Relaxed structures: Pnma ScAlO3(100) on Aea2 Si2CN4(100)

2 cells of ScAlO3(100) on 2 of Si2CN4(100), with [001] along [001]; the film is strained by −1.8% and −3.0% in the plane and +1.8% along its normal. The learned potential PET-MAD placed the film on the substrate, for up to three pairs of terminations. DFT then relaxed up to 6 Å on each side of the interface, with the rest of the substrate held and the rest of the film rigid, and the same atoms of each slab alone.

The interface (28 Al, 14 C, 56 N, 84 O, 28 Sc and 28 Si atoms), relaxed in r2SCAN+rVV10:
238
Lattice="4.8351 0 0 0 13.9368 0 0 0 50.4" pbc="T T F"
N 4.102 2.68 6.97
N 1.685 9.649 6.97
N 1.886 0.836 7.396
C 4.548 6.603 7.426
N 4.304 7.804 7.396
C 2.13 13.571 7.426
Si 2.612 2.332 7.464
N 4.683 5.425 7.457
Si 0.195 9.3 7.464
N 2.265 12.393 7.457
Si 4.814 3.79 7.986
Si 2.396 10.758 7.986
N 1.663 3.497 8.263
N 4.08 10.465 8.263
N 4.098 3.741 9.602
N 1.68 10.709 9.602
Si 2.419 4.102 9.721
Si 0.001 11.07 9.721
N 2.147 5.763 9.904
N 4.565 12.732 9.904
C 2.201 6.93 10.203
C 4.618 13.898 10.203
N 4.607 1.131 10.49
N 2.189 8.1 10.49
Si 0.004 2.788 10.829
Si 2.422 9.756 10.829
N 1.672 3.189 10.989
N 4.089 10.158 10.989
N 4.098 3.167 12.34
N 1.681 10.136 12.34
Si 2.423 2.816 12.494
Si 0.005 9.784 12.494
N 2.144 1.196 12.879
N 4.561 8.164 12.879
C 2.175 0 13.02
C 4.593 6.968 13.02
N 4.561 5.772 13.161
N 2.144 12.741 13.161
Si 0.005 4.153 13.546
Si 2.423 11.121 13.546
N 1.681 3.801 13.7
N 4.098 10.769 13.7
N 4.098 3.801 15.063
N 1.681 10.769 15.063
Si 2.423 4.153 15.218
Si 0.005 11.121 15.218
N 2.144 5.772 15.602
N 4.561 12.741 15.602
C 4.593 0 15.743
C 2.175 6.968 15.743
N 4.561 1.196 15.885
N 2.144 8.164 15.885
Si 0.005 2.816 16.269
Si 2.423 9.784 16.269
N 1.681 3.167 16.424
N 4.098 10.136 16.424
N 4.098 3.167 17.787
N 1.681 10.136 17.787
Si 2.423 2.816 17.941
Si 0.005 9.784 17.941
N 2.144 1.196 18.326
N 4.561 8.164 18.326
C 2.175 0 18.467
C 4.593 6.968 18.467
N 4.561 5.772 18.608
N 2.144 12.741 18.608
Si 0.005 4.153 18.993
Si 2.423 11.121 18.993
N 1.681 3.801 19.147
N 4.098 10.769 19.147
N 3.959 3.809 20.491
N 1.814 10.755 20.523
Si 0.146 11.152 20.614
Si 2.284 4.164 20.709
N 4.779 12.8 20.928
N 2.034 5.809 21.046
C 4.551 0.021 21.158
C 2.284 6.98 21.182
N 2.485 8.16 21.319
N 4.275 1.175 21.381
Si 4.545 2.809 21.738
Si 2.715 9.794 21.681
N 4.393 10.137 21.845
N 1.371 3.236 21.903
N 3.657 3.192 23.233
N 2.107 10.239 23.221
Si 0.463 9.8 23.319
N 4.55 5.841 23.435
N 2.898 12.892 23.383
C 2.358 0.031 23.518
Si 1.973 2.799 23.461
N 1.772 1.094 23.627
C 0.059 6.99 23.571
N 0.417 8.132 23.713
Si 3.102 11.366 24.139
Si 4.428 4.36 24.233
N 4.585 10.628 24.559
N 1.029 3.565 24.744
O 3.495 4.481 25.603
O 2.786 11.592 25.722
O 3.238 7.509 25.835
O 3.327 0.527 25.886
Sc 3.928 9.393 26.222
Sc 4.152 2.371 26.297
O 1.099 5.99 26.322
O 0.961 13.048 26.447
Al 1.705 4.263 26.491
Al 1.77 0.677 26.805
Al 1.705 7.625 26.761
O 1.935 9.487 26.751
Al 1.45 11.329 26.801
O 2.219 2.497 26.852
Sc 4.049 6.058 27.016
Sc 3.928 12.963 27.029
O 0.184 3.818 27.638
O 4.776 10.824 27.625
O 0.221 1.22 27.731
O 0.118 8.112 27.668
O 2.575 4.686 28.217
O 2.566 0.329 28.382
O 2.5 7.359 28.382
O 2.415 11.592 28.351
Sc 1.532 2.568 28.884
Sc 1.5 9.455 28.907
O 4.64 5.996 29.073
O 4.613 12.949 29.082
Al 4.072 0.761 29.345
Al 4.067 4.255 29.257
Al 4.044 7.722 29.335
Al 4.002 11.224 29.318
O 3.488 2.52 29.526
O 3.451 9.475 29.527
Sc 1.741 5.958 29.731
Sc 1.705 12.964 29.762
O 0.736 3.863 30.32
O 0.7 10.796 30.334
O 0.732 1.194 30.35
O 0.708 8.163 30.351
O 3.139 0.347 30.952
O 3.138 4.676 30.953
O 3.139 7.315 30.952
O 3.138 11.645 30.953
Sc 4.143 2.512 31.567
Sc 4.143 9.48 31.567
O 1.046 5.996 31.749
O 1.046 12.964 31.749
Al 1.624 0.77 31.976
Al 1.624 4.254 31.976
Al 1.624 7.738 31.976
Al 1.624 11.222 31.976
O 2.201 2.512 32.202
O 2.201 9.48 32.202
Sc 3.94 5.996 32.385
Sc 3.94 12.964 32.385
O 0.109 1.191 32.998
O 0.108 3.832 33
O 0.109 8.16 32.998
O 0.108 10.801 33
O 2.528 0.348 33.609
O 2.526 4.674 33.611
O 2.528 7.316 33.609
O 2.526 11.643 33.611
Sc 1.523 2.512 34.224
Sc 1.523 9.481 34.224
O 4.619 5.996 34.407
O 4.619 12.964 34.407
Al 4.042 0.769 34.634
Al 4.041 4.254 34.633
Al 4.042 7.737 34.634
Al 4.041 11.223 34.633
O 3.464 2.511 34.86
O 3.464 9.48 34.86
Sc 1.725 5.997 35.043
Sc 1.725 12.965 35.043
O 0.722 1.191 35.656
O 0.721 3.831 35.658
O 0.722 8.159 35.656
O 0.721 10.8 35.658
O 3.139 0.347 36.267
O 3.138 4.676 36.268
O 3.139 7.315 36.267
O 3.138 11.645 36.268
Sc 4.143 2.512 36.882
Sc 4.143 9.48 36.882
O 1.046 5.996 37.065
O 1.046 12.964 37.065
Al 1.624 0.77 37.291
Al 1.624 4.254 37.291
Al 1.624 7.738 37.291
Al 1.624 11.222 37.291
O 2.201 2.512 37.517
O 2.201 9.48 37.517
Sc 3.94 5.996 37.7
Sc 3.94 12.964 37.7
O 0.109 1.191 38.314
O 0.108 3.832 38.315
O 0.109 8.16 38.314
O 0.108 10.801 38.315
O 2.537 0.35 38.911
O 2.535 4.674 38.912
O 2.537 7.318 38.911
O 2.535 11.642 38.912
Sc 1.528 2.513 39.515
Sc 1.528 9.481 39.515
O 4.61 5.995 39.767
O 4.61 12.964 39.767
Al 4.029 0.792 39.954
Al 4.029 4.231 39.954
Al 4.029 7.761 39.954
Al 4.029 11.2 39.954
O 3.443 2.511 40.214
O 3.443 9.48 40.214
Sc 1.767 5.996 40.352
Sc 1.767 12.964 40.352
O 0.734 1.158 40.9
O 0.734 3.865 40.902
O 0.734 8.127 40.9
O 0.734 10.833 40.902
O 3.096 0.36 41.57
O 3.095 4.663 41.571
O 3.096 7.328 41.57
O 3.095 11.631 41.571
Sc 4.049 2.513 42.381
Sc 4.049 9.481 42.381
Al 1.519 0.875 42.498
Al 1.519 4.148 42.499
Al 1.519 7.843 42.498
Al 1.519 11.117 42.499
O 1.323 5.996 42.6
O 1.323 12.964 42.6
O 2.144 2.511 42.948
Sc 4.152 5.996 42.894
O 2.144 9.48 42.948
Sc 4.152 12.965 42.894
O 4.797 0.932 43.451
O 4.796 4.092 43.453
O 4.797 7.901 43.451
O 4.796 11.061 43.453

The strained slab of Pnma ScAlO3(100) alone (28 Al, 84 O and 28 Sc atoms), relaxed in r2SCAN+rVV10:
140
Lattice="4.8351 0 0 0 13.9368 0 0 0 30.72" pbc="T T F"
O 3.282 0.621 6.545
O 3.282 4.419 6.546
O 3.282 7.589 6.545
O 3.282 11.387 6.546
O 1.107 6.004 7.046
O 1.107 12.972 7.046
Sc 3.933 2.52 7.084
Sc 3.933 9.488 7.084
O 1.92 2.52 7.396
O 1.921 9.488 7.396
Al 1.725 0.671 7.491
Al 1.725 4.369 7.492
Al 1.725 7.639 7.491
Al 1.725 11.337 7.492
Sc 4.029 6.005 7.611
Sc 4.029 12.973 7.611
O 0.149 1.183 8.419
O 0.149 3.855 8.419
O 0.149 8.151 8.419
O 0.149 10.824 8.419
O 2.513 0.388 9.088
O 2.513 4.65 9.089
O 2.513 7.357 9.088
O 2.513 11.619 9.089
Sc 1.482 2.52 9.634
Sc 1.482 9.488 9.634
O 4.636 6.004 9.778
O 4.636 12.972 9.778
Al 4.053 0.755 10.036
Al 4.053 4.284 10.036
Al 4.053 7.723 10.036
Al 4.053 11.253 10.036
O 3.471 2.519 10.224
O 3.471 9.488 10.224
Sc 1.718 6.004 10.481
Sc 1.718 12.972 10.481
O 0.712 1.196 11.079
O 0.712 3.843 11.079
O 0.712 8.165 11.079
O 0.712 10.811 11.079
O 3.138 0.355 11.68
O 3.137 4.684 11.681
O 3.138 7.323 11.68
O 3.137 11.653 11.681
Sc 4.142 2.52 12.295
Sc 4.142 9.488 12.295
O 1.046 6.004 12.477
O 1.046 12.972 12.477
Al 1.623 0.778 12.704
Al 1.623 4.261 12.704
Al 1.623 7.746 12.704
Al 1.623 11.23 12.704
O 2.2 2.52 12.93
O 2.2 9.488 12.93
Sc 3.939 6.004 13.113
Sc 3.939 12.972 13.113
O 0.109 1.199 13.726
O 0.107 3.84 13.728
O 0.109 8.167 13.726
O 0.107 10.808 13.728
O 2.527 0.356 14.337
O 2.525 4.682 14.339
O 2.527 7.324 14.337
O 2.525 11.65 14.339
Sc 1.522 2.52 14.952
Sc 1.522 9.489 14.952
O 4.618 6.003 15.135
O 4.618 12.972 15.135
Al 4.041 0.777 15.362
Al 4.04 4.262 15.361
Al 4.041 7.745 15.362
Al 4.04 11.23 15.361
O 3.463 2.519 15.588
O 3.463 9.488 15.588
Sc 1.724 6.004 15.771
Sc 1.724 12.973 15.771
O 0.721 1.199 16.384
O 0.72 3.839 16.386
O 0.721 8.167 16.384
O 0.72 10.808 16.386
O 3.138 0.355 16.995
O 3.137 4.684 16.996
O 3.138 7.323 16.995
O 3.137 11.653 16.996
Sc 4.142 2.52 17.61
Sc 4.142 9.488 17.61
O 1.046 6.004 17.793
O 1.046 12.972 17.793
Al 1.623 0.778 18.019
Al 1.623 4.261 18.019
Al 1.623 7.746 18.019
Al 1.623 11.23 18.019
O 2.2 2.52 18.245
O 2.2 9.488 18.245
Sc 3.939 6.004 18.428
Sc 3.939 12.972 18.428
O 0.109 1.199 19.042
O 0.107 3.84 19.043
O 0.109 8.167 19.042
O 0.107 10.808 19.043
O 2.536 0.357 19.639
O 2.535 4.682 19.64
O 2.536 7.326 19.639
O 2.535 11.65 19.64
Sc 1.527 2.52 20.243
Sc 1.527 9.489 20.243
O 4.609 6.003 20.495
O 4.609 12.972 20.495
Al 4.028 0.8 20.682
Al 4.028 4.239 20.682
Al 4.028 7.768 20.682
Al 4.028 11.207 20.682
O 3.442 2.519 20.942
O 3.442 9.488 20.942
Sc 1.766 6.003 21.08
Sc 1.766 12.972 21.08
O 0.734 1.166 21.628
O 0.733 3.873 21.63
O 0.734 8.135 21.628
O 0.733 10.841 21.63
O 3.095 0.367 22.298
O 3.094 4.671 22.299
O 3.095 7.336 22.298
O 3.094 11.639 22.299
Sc 4.048 2.52 23.109
Sc 4.048 9.489 23.109
Al 1.518 0.883 23.226
Al 1.518 4.156 23.227
Al 1.518 7.851 23.226
Al 1.518 11.124 23.227
O 1.322 6.004 23.328
O 1.322 12.972 23.328
Sc 4.151 6.004 23.622
Sc 4.151 12.972 23.622
O 2.143 2.519 23.676
O 2.143 9.488 23.676
O 4.796 0.94 24.179
O 4.795 4.1 24.181
O 4.796 7.908 24.179
O 4.795 11.068 24.181
